Relaxed crystal structures

LuNbB4 (P6/mmm), relaxed in r2SCAN:
{"group": "P6/mmm", "cell": {"a": 3.127, "c": 7.068}, "sites": [["Lu", "1a", 0, 0, 0], ["Nb", "1b", 0, 0, 0.5], ["B", "4h", "1/3", "2/3", 0.263]]}

TiNbCr4 (F-43m), relaxed in r2SCAN:
{"group": "F-43m", "cell": {"a": 6.868}, "sites": [["Nb", "4a", 0, 0, 0], ["Ti", "4c", 0.25, 0.25, 0.25], ["Cr", "16e", 0.6249, 0.6249, 0.6249]]}

TiNbBe4 (F-43m), relaxed in r2SCAN:
{"group": "F-43m", "cell": {"a": 6.477}, "sites": [["Nb", "4a", 0, 0, 0], ["Ti", "4c", 0.25, 0.25, 0.25], ["Be", "16e", 0.6257, 0.6257, 0.6257]]}

NbBe5 (P6/mmm), relaxed in r2SCAN:
{"group": "P6/mmm", "cell": {"a": 4.421, "c": 3.372}, "sites": [["Nb", "1a", 0, 0, 0], ["Be", "2c", "1/3", "2/3", 0], ["Be", "3g", 0.5, 0, 0.5]]}

NbBe4Si (P-6m2), relaxed in r2SCAN:
{"group": "P-6m2", "cell": {"a": 4.506, "c": 3.567}, "sites": [["Nb", "1a", 0, 0, 0], ["Si", "1c", "1/3", "2/3", 0], ["Be", "1e", "2/3", "1/3", 0], ["Be", "3k", 0.5053, 0.4947, 0.5]]}

NbBe4B (P-6m2), relaxed in r2SCAN:
{"group": "P-6m2", "cell": {"a": 4.35, "c": 3.251}, "sites": [["Nb", "1a", 0, 0, 0], ["B", "1c", "1/3", "2/3", 0], ["Be", "1e", "2/3", "1/3", 0], ["Be", "3k", 0.4949, 0.5051, 0.5]]}

NbCoBe4 (P-6m2), relaxed in r2SCAN:
{"group": "P-6m2", "cell": {"a": 4.378, "c": 3.633}, "sites": [["Nb", "1a", 0, 0, 0], ["Co", "1c", "1/3", "2/3", 0], ["Be", "1e", "2/3", "1/3", 0], ["Be", "3k", 0.4984, 0.5016, 0.5]]}

NbCoBe4 (Cmmm), relaxed in r2SCAN:
{"group": "Cmmm", "cell": {"a": 4.398, "b": 7.998, "c": 3.397}, "sites": [["Nb", "2a", 0, 0, 0], ["Co", "2c", 0.5, 0, 0.5], ["Be", "4f", 0.25, 0.25, 0.5], ["Be", "4i", 0, 0.3239, 0]]}

NbNiBe4 (Cmmm), relaxed in r2SCAN:
{"group": "Cmmm", "cell": {"a": 4.438, "b": 7.779, "c": 3.454}, "sites": [["Nb", "2a", 0, 0, 0], ["Ni", "2c", 0.5, 0, 0.5], ["Be", "4f", 0.25, 0.25, 0.5], ["Be", "4i", 0, 0.3293, 0]]}

NbFeBe4 (Cmmm), relaxed in r2SCAN:
{"group": "Cmmm", "cell": {"a": 4.293, "b": 8.225, "c": 3.442}, "sites": [["Nb", "2a", 0, 0, 0], ["Fe", "2c", 0.5, 0, 0.5], ["Be", "4f", 0.25, 0.25, 0.5], ["Be", "4i", 0, 0.3175, 0]]}

NbBeB4 (Cmmm), relaxed in r2SCAN:
{"group": "Cmmm", "cell": {"a": 6.941, "b": 8.938, "c": 3.144}, "sites": [["Nb", "4i", 0, 0.2975, 0], ["Be", "4g", 0.175, 0, 0], ["B", "4h", 0.3778, 0, 0.5], ["B", "8q", 0.2261, 0.1583, 0.5], ["B", "4j", 0, 0.093, 0.5]]}

NbBe4Al (Cmmm), relaxed in r2SCAN:
{"group": "Cmmm", "cell": {"a": 4.421, "b": 8.304, "c": 3.525}, "sites": [["Nb", "2a", 0, 0, 0], ["Al", "2c", 0.5, 0, 0.5], ["Be", "4f", 0.25, 0.25, 0.5], ["Be", "4i", 0, 0.3043, 0]]}

NbCoBe4 (P6/mmm), relaxed in r2SCAN:
{"group": "P6/mmm", "cell": {"a": 7.861, "c": 3.359}, "sites": [["Nb", "1a", 0, 0, 0], ["Nb", "2c", "1/3", "2/3", 0], ["Co", "3g", 0.5, 0, 0.5], ["Be", "6j", 0.3218, 0, 0], ["Be", "6m", 0.1628, 0.3256, 0.5]]}

NbCoBe4 (P6/mmm), relaxed in r2SCAN:
{"group": "P6/mmm", "cell": {"a": 4.429, "c": 7.119}, "sites": [["Nb", "1a", 0, 0, 0], ["Nb", "1b", 0, 0, 0.5], ["Be", "2c", "1/3", "2/3", 0], ["Co", "2d", "1/3", "2/3", 0.5], ["Be", "6i", 0.5, 0, 0.2476]]}
